Relaxed structures from a DFT study of Sc on Rh's site at the 1/2⟨110⟩ edge dislocation in Rh (Fm-3m)

They can include metastable forms and reference structures, such as a clean host or a free molecule. Learned potentials proposed many of the starting structures, and made any amorphous part.

The defect in the perfect supercell (Rh287Sc), relaxed in PBEsol with the first 48 atoms held:
288
Lattice="21.3903 0 0 10.6951 19.6482 0 0 0 9.2623" pbc="T T T"
Rh 5.348 6.549 0
Rh 8.021 6.549 0
Rh 10.695 6.549 0
Rh 13.369 6.549 0
Rh 9.358 2.183 0.772
Rh 17.38 8.733 0.772
Rh 20.053 8.733 0.772
Rh 22.727 8.733 0.772
Rh 20.053 15.282 0.772
Rh 8.021 4.366 1.544
Rh 10.695 4.366 1.544
Rh 18.717 10.916 1.544
Rh 21.39 10.916 1.544
Rh 9.358 0 2.316
Rh 6.685 6.549 2.316
Rh 9.358 6.549 2.316
Rh 12.032 6.549 2.316
Rh 20.053 13.099 2.316
Rh 16.043 8.733 3.087
Rh 18.717 8.733 3.087
Rh 21.39 8.733 3.087
Rh 24.064 8.733 3.087
Rh 9.358 4.366 3.859
Rh 20.053 10.916 3.859
Rh 5.348 6.549 4.631
Rh 8.021 6.549 4.631
Rh 10.695 6.549 4.631
Rh 13.369 6.549 4.631
Rh 9.358 2.183 5.403
Rh 17.38 8.733 5.403
Rh 20.053 8.733 5.403
Rh 22.727 8.733 5.403
Rh 20.053 15.282 5.403
Rh 8.021 4.366 6.175
Rh 10.695 4.366 6.175
Rh 18.717 10.916 6.175
Rh 21.39 10.916 6.175
Rh 9.358 0 6.947
Rh 6.685 6.549 6.947
Rh 9.358 6.549 6.947
Rh 12.032 6.549 6.947
Rh 20.053 13.099 6.947
Rh 16.043 8.733 7.719
Rh 18.717 8.733 7.719
Rh 21.39 8.733 7.719
Rh 24.064 8.733 7.719
Rh 9.358 4.366 8.49
Rh 20.053 10.916 8.49
Rh 0.013 0.024 0.006
Rh 2.677 0.002 0.001
Rh 5.351 0.003 0.002
Rh 8.023 0 0
Rh 10.693 0 0
Rh 13.364 0.003 0.002
Rh 16.038 0.003 0
Rh 18.702 0.023 0.007
Rh 16.042 6.551 0
Rh 18.717 6.552 0
Rh 21.39 6.552 0
Rh 24.065 6.552 0
Rh 8.021 13.094 0.002
Rh 10.694 13.094 0.002
Rh 13.368 13.099 0
Rh 16.043 13.098 0
Rh 18.717 13.099 0
Rh 21.389 13.098 0
Rh 24.062 13.098 0
Rh 26.738 13.098 0
Rh 1.351 2.208 0.778
Rh 4.016 2.185 0.773
Rh 6.686 2.184 0.773
Rh 12.03 2.184 0.773
Rh 14.7 2.185 0.773
Rh 17.364 2.208 0.778
Rh 20.053 2.189 0.77
Rh 6.684 8.73 0.773
Rh 9.358 8.73 0.772
Rh 12.033 8.73 0.773
Rh 14.706 8.731 0.772
Rh 25.401 8.732 0.772
Rh 9.357 15.26 0.789
Rh 12.023 15.288 0.766
Rh 14.706 15.283 0.77
Rh 17.381 15.281 0.771
Rh 22.725 15.281 0.772
Rh 25.4 15.283 0.769
Rh 28.083 15.288 0.766
Rh 2.674 4.367 1.543
Rh 5.349 4.368 1.544
Rh 13.367 4.368 1.544
Rh 16.042 4.367 1.543
Rh 18.717 4.373 1.542
Rh 21.39 4.373 1.543
Rh 8.02 10.91 1.545
Rh 10.697 10.91 1.545
Rh 13.37 10.915 1.544
Rh 16.043 10.915 1.543
Rh 24.063 10.915 1.544
Rh 26.737 10.915 1.544
Rh 13.372 17.466 1.546
Rh 16.049 17.465 1.547
Rh 18.719 17.465 1.544
Rh 21.388 17.465 1.544
Rh 24.057 17.465 1.548
Rh 26.734 17.467 1.546
Rh 10.706 17.465 1.562
Rh 29.398 17.465 1.563
Rh 1.341 0.004 2.313
Rh 4.012 0.001 2.315
Rh 6.687 0.001 2.316
Rh 12.029 0.001 2.316
Rh 14.704 0.001 2.315
Rh 17.375 0.005 2.313
Rh 4.01 6.549 2.316
Rh 14.707 6.548 2.316
Rh 20.054 6.55 2.317
Rh 17.379 6.552 2.316
Rh 22.728 6.551 2.316
Rh 9.358 13.076 2.333
Rh 12.031 13.099 2.316
Rh 14.707 13.098 2.314
Rh 17.38 13.098 2.315
Rh 22.726 13.098 2.315
Rh 25.4 13.098 2.315
Rh 28.076 13.099 2.316
Rh 30.748 19.641 2.305
Rh 2.678 2.185 3.091
Rh 5.349 2.184 3.089
Rh 8.022 2.183 3.088
Rh 10.694 2.183 3.088
Rh 13.367 2.183 3.088
Rh 16.038 2.185 3.091
Rh 18.714 2.185 3.08
Rh 21.392 2.185 3.081
Rh 5.348 8.733 3.088
Rh 8.021 8.73 3.088
Rh 10.695 8.73 3.088
Rh 13.368 8.733 3.088
Rh 10.695 15.282 3.093
Rh 13.372 15.28 3.084
Rh 16.045 15.281 3.087
Rh 18.717 15.281 3.087
Rh 21.389 15.281 3.087
Rh 24.061 15.28 3.086
Rh 26.735 15.281 3.085
Rh 29.411 15.281 3.094
Rh 4.012 4.368 3.86
Rh 6.685 4.366 3.86
Rh 12.031 4.366 3.86
Rh 14.704 4.367 3.86
Rh 17.378 4.368 3.859
Rh 20.054 4.366 3.859
Rh 22.729 4.368 3.859
Rh 6.683 10.914 3.859
Rh 9.358 10.915 3.86
Rh 12.033 10.914 3.86
Rh 14.708 10.915 3.858
Rh 17.38 10.916 3.859
Rh 22.726 10.916 3.859
Rh 25.399 10.914 3.859
Rh 12.061 17.465 3.86
Rh 14.717 17.465 3.86
Rh 17.383 17.465 3.859
Rh 20.053 17.465 3.859
Rh 22.723 17.465 3.86
Rh 25.39 17.465 3.859
Rh 28.045 17.466 3.859
Rh 30.748 17.465 3.859
Rh 0 0.001 4.625
Rh 2.676 0.001 4.634
Rh 5.35 0.002 4.633
Rh 8.022 0.001 4.632
Rh 10.694 0.001 4.632
Rh 13.367 0.001 4.632
Rh 16.039 0.002 4.634
Rh 18.716 0.001 4.625
Rh 16.043 6.549 4.63
Rh 24.063 6.549 4.631
Rh 18.717 6.552 4.63
Rh 21.39 6.552 4.631
Rh 8.019 13.097 4.638
Rh 10.697 13.097 4.638
Rh 13.373 13.097 4.628
Rh 16.045 13.098 4.63
Rh 18.717 13.099 4.631
Rh 21.39 13.098 4.631
Rh 24.062 13.098 4.63
Rh 26.734 13.097 4.628
Rh 1.336 2.183 5.403
Rh 4.011 2.184 5.404
Rh 6.685 2.184 5.404
Rh 12.031 2.183 5.404
Rh 14.704 2.184 5.405
Rh 17.38 2.183 5.403
Rh 20.053 2.206 5.386
Rh 6.683 8.73 5.403
Rh 9.358 8.732 5.402
Rh 12.032 8.73 5.403
Rh 14.705 8.734 5.403
Rh 25.401 8.733 5.403
Rh 9.358 15.289 5.414
Rh 12.036 15.277 5.406
Rh 14.707 15.281 5.404
Rh 17.382 15.281 5.403
Rh 22.724 15.281 5.403
Rh 25.399 15.281 5.404
Rh 28.07 15.278 5.406
Rh 2.674 4.367 6.175
Rh 5.348 4.367 6.175
Rh 13.368 4.367 6.176
Rh 16.042 4.367 6.175
Rh 18.715 4.372 6.174
Rh 21.391 4.372 6.174
Rh 8.022 10.909 6.176
Rh 10.694 10.909 6.176
Rh 13.37 10.915 6.175
Rh 16.045 10.914 6.174
Rh 24.062 10.914 6.174
Rh 26.737 10.915 6.176
Rh 10.709 17.465 6.156
Rh 13.373 17.463 6.173
Rh 16.049 17.465 6.171
Rh 18.719 17.465 6.175
Rh 21.388 17.465 6.175
Rh 24.058 17.465 6.172
Rh 26.735 17.464 6.173
Rh 29.4 17.465 6.157
Rh 4.011 -0.001 6.95
Rh 6.686 0.001 6.947
Rh 12.03 0.001 6.947
Rh 14.705 -0.001 6.949
Rh 20.054 0.022 6.93
Rh 4.011 6.55 6.946
Rh 14.706 6.551 6.946
Rh 17.379 6.551 6.946
Rh 20.053 6.552 6.947
Rh 22.728 6.552 6.946
Rh 9.358 13.093 6.949
Rh 12.047 13.074 6.941
Rh 14.711 13.097 6.946
Rh 17.381 13.098 6.946
Rh 22.726 13.098 6.946
Rh 25.396 13.097 6.946
Rh 28.06 13.074 6.941
Rh 12.023 19.643 6.952
Rh 28.084 19.642 6.952
Rh 2.673 2.184 7.719
Rh 5.349 2.184 7.719
Rh 8.022 2.183 7.719
Rh 10.694 2.183 7.719
Rh 13.368 2.184 7.719
Rh 16.043 2.183 7.719
Rh 18.717 2.188 7.717
Rh 21.391 2.188 7.717
Rh 5.347 8.73 7.718
Rh 8.021 8.73 7.718
Rh 10.695 8.73 7.719
Rh 13.369 8.73 7.719
Rh 10.709 15.258 7.712
Rh 13.373 15.279 7.718
Rh 16.047 15.279 7.717
Rh 18.718 15.282 7.719
Rh 21.388 15.282 7.719
Rh 24.06 15.279 7.717
Rh 26.734 15.28 7.718
Rh 29.398 15.258 7.713
Rh 4.012 4.367 8.49
Rh 6.685 4.366 8.491
Rh 12.031 4.366 8.491
Rh 14.705 4.367 8.49
Rh 17.379 4.372 8.488
Rh 20.054 4.367 8.489
Rh 22.728 4.372 8.488
Rh 6.683 10.91 8.493
Rh 9.358 10.915 8.492
Rh 12.033 10.91 8.493
Rh 14.707 10.915 8.491
Rh 17.38 10.916 8.49
Rh 22.726 10.916 8.491
Rh 25.399 10.915 8.491
Rh 12.06 17.464 8.49
Rh 14.732 17.465 8.489
Rh 17.377 17.465 8.491
Rh 20.053 17.465 8.491
Rh 22.729 17.465 8.491
Rh 25.374 17.465 8.492
Rh 28.046 17.466 8.492
Sc 30.748 17.465 8.49
